Relaxed structures from a DFT study of the recoil ejection of H from the surface of Si(100)-(2×1), with one NH2 and one H on each dimer, and every NH2 on the same side of the row

They can include metastable forms, forms that only their symmetry keeps from distorting, and reference structures, such as a clean host or a free molecule. Many lattices were held, and may come from another functional. Learned potentials proposed many of the starting structures, and made any amorphous part.

A slab (28 H, 4 N and 56 Si atoms), relaxed in r2SCAN with the first 32 atoms held:
88
Lattice="10.8715 0 0 0 10.8715 0 0 0 25.2" pbc="T T F"
H 0.806 0.806 2.006
H 6.239 0.804 2
H 1.912 1.912 2.006
H 7.35 1.914 2
H 3.524 3.524 2.006
H 8.957 3.522 2
H 4.63 4.63 2.006
H 10.068 4.632 2
H 0.804 6.239 2
H 6.242 6.242 2.006
H 7.348 7.348 2.006
H 1.914 7.35 2
H 3.522 8.957 2
H 8.959 8.959 2.006
H 4.632 10.068 2
H 10.066 10.066 2.006
Si 0 0 2.928
Si 5.436 0 2.928
Si 2.718 2.718 2.928
Si 8.154 2.718 2.928
Si 0 5.436 2.928
Si 5.436 5.436 2.928
Si 2.718 8.154 2.928
Si 8.154 8.154 2.928
Si 4.077 1.359 4.287
Si 9.513 1.359 4.287
Si 1.359 4.077 4.287
Si 6.795 4.077 4.287
Si 4.077 6.795 4.287
Si 9.513 6.795 4.287
Si 1.359 9.513 4.287
Si 6.795 9.513 4.287
Si 8.131 0.023 5.643
Si 5.458 2.696 5.643
Si 10.849 2.74 5.643
Si 8.176 5.413 5.643
Si 2.696 5.459 5.644
Si 0.022 8.131 5.643
Si 5.413 8.176 5.643
Si 2.74 10.849 5.643
Si 1.36 1.359 6.919
Si 4.077 4.077 6.92
Si 6.795 6.795 6.92
Si 9.513 9.512 6.919
Si 6.794 1.359 7.082
Si 9.512 4.077 7.082
Si 1.358 6.795 7.082
Si 4.076 9.512 7.082
Si 2.722 2.715 8.238
Si 5.439 5.433 8.237
Si 8.157 8.151 8.238
Si 0.004 10.868 8.237
Si 8.159 2.711 8.481
Si 0.006 5.429 8.481
Si 2.724 8.147 8.481
Si 5.441 10.864 8.481
Si 9.606 1.293 9.727
Si 4.007 1.428 9.724
Si 1.452 4.011 9.728
Si 6.725 4.145 9.725
Si 4.17 6.729 9.728
Si 9.443 6.863 9.725
Si 6.888 9.447 9.728
Si 1.289 9.581 9.725
Si 2.209 0.505 10.937
Si 4.927 3.223 10.938
Si 7.645 5.941 10.937
Si 10.362 8.66 10.938
Si 0.524 2.235 10.969
Si 3.241 4.953 10.969
Si 5.959 7.672 10.969
Si 8.677 10.39 10.969
H 2.589 0.128 12.335
H 5.307 2.845 12.335
H 8.024 5.564 12.335
H 10.741 8.282 12.335
N 8.369 0.014 12.611
N 0.216 2.725 12.612
N 2.931 5.445 12.612
N 5.651 8.163 12.612
H 7.866 0.888 12.73
H 10.578 3.595 12.735
H 2.427 6.318 12.734
H 5.144 9.035 12.735
H 10.679 2.018 13.218
H 2.521 4.74 13.219
H 5.244 7.457 13.22
H 7.96 10.183 13.221
